Relaxed structures: P42/nmc HfO2(001) on C2/m In2Ge2O7(010)

5 cells of HfO2(001) on 2 of In2Ge2O7(010), with [110] along [001]; the film is strained by +4.2% and −2.4% in the plane and +0.1% along its normal. The learned potential PET-MAD placed the film on the substrate, for up to three pairs of terminations. DFT then relaxed up to 6 Å on each side of the interface, with the rest of the substrate held and the rest of the film rigid, and the same atoms of each slab alone.

The strained slab of P42/nmc HfO2(001) alone (35 Hf and 70 O atoms), relaxed in r2SCAN+rVV10:
105
Lattice="4.9385 0 0 2.0825 13.077 0 0 0 30.72" pbc="T T F"
O 2.204 2.421 6.578
O 4.594 5.038 6.577
O 2.048 7.653 6.577
O 4.441 10.267 6.577
O 6.832 12.883 6.577
Hf 1.023 1.119 7.521
Hf 3.414 3.735 7.521
Hf 5.806 6.35 7.519
Hf 3.26 8.965 7.52
Hf 5.652 11.581 7.519
O 4.655 2.39 8.394
O 2.106 5.003 8.395
O 4.5 7.619 8.395
O 1.954 10.236 8.394
O 4.345 12.849 8.395
O 2.168 2.32 9.203
O 4.557 4.934 9.202
O 2.013 7.551 9.201
O 4.405 10.165 9.202
O 6.798 12.783 9.201
Hf 3.368 0.983 10.095
Hf 0.821 3.599 10.094
Hf 3.213 6.215 10.094
Hf 5.605 8.829 10.095
Hf 3.059 11.446 10.094
O 4.825 2.049 11.05
O 2.277 4.665 11.05
O 4.67 7.279 11.05
O 2.123 9.896 11.049
O 4.516 12.51 11.05
O 2.486 1.811 11.883
O 4.877 4.427 11.883
O 2.33 7.043 11.883
O 4.723 9.657 11.883
O 2.176 12.274 11.883
Hf 1.56 0.24 12.855
Hf 3.952 2.856 12.855
Hf 1.405 5.471 12.855
Hf 3.797 8.086 12.855
Hf 6.189 10.702 12.855
O 0.29 1.551 13.856
O 2.682 4.166 13.856
O 5.073 6.782 13.856
O 2.527 9.397 13.856
O 4.919 12.012 13.856
O 2.759 1.55 14.407
O 5.151 4.166 14.407
O 2.604 6.781 14.407
O 4.996 9.397 14.407
O 2.45 12.012 14.407
Hf 4.03 0.241 15.409
Hf 1.483 2.856 15.409
Hf 3.875 5.472 15.409
Hf 1.328 8.087 15.409
Hf 3.72 10.702 15.409
O 0.29 1.546 16.447
O 2.682 4.162 16.447
O 5.074 6.777 16.447
O 2.527 9.393 16.447
O 4.919 12.008 16.447
O 2.759 1.547 16.973
O 5.151 4.162 16.973
O 2.604 6.777 16.973
O 4.996 9.393 16.973
O 2.449 12.008 16.973
Hf 1.56 0.24 18.011
Hf 3.952 2.856 18.011
Hf 1.405 5.471 18.011
Hf 3.797 8.086 18.011
Hf 6.189 10.702 18.011
O 0.297 1.558 18.985
O 2.689 4.173 18.985
O 5.08 6.789 18.985
O 2.534 9.404 18.985
O 4.926 12.019 18.985
O 2.765 1.553 19.632
O 5.157 4.168 19.632
O 2.61 6.784 19.632
O 5.002 9.399 19.632
O 2.455 12.014 19.632
Hf 4.024 0.234 20.591
Hf 1.477 2.849 20.591
Hf 3.869 5.465 20.591
Hf 1.322 8.08 20.591
Hf 3.714 10.695 20.591
O 0.306 1.521 21.566
O 2.698 4.137 21.566
O 5.09 6.752 21.566
O 2.543 9.367 21.566
O 4.935 11.983 21.566
O 2.779 1.512 22.336
O 5.171 4.127 22.336
O 2.624 6.743 22.336
O 5.016 9.358 22.336
O 2.47 11.973 22.336
Hf 1.578 0.208 23.27
Hf 3.97 2.823 23.27
Hf 1.423 5.438 23.27
Hf 3.815 8.054 23.27
Hf 6.207 10.669 23.27
O 0.307 1.516 24.169
O 2.699 4.131 24.169
O 5.091 6.746 24.169
O 2.544 9.362 24.169
O 4.936 11.977 24.169
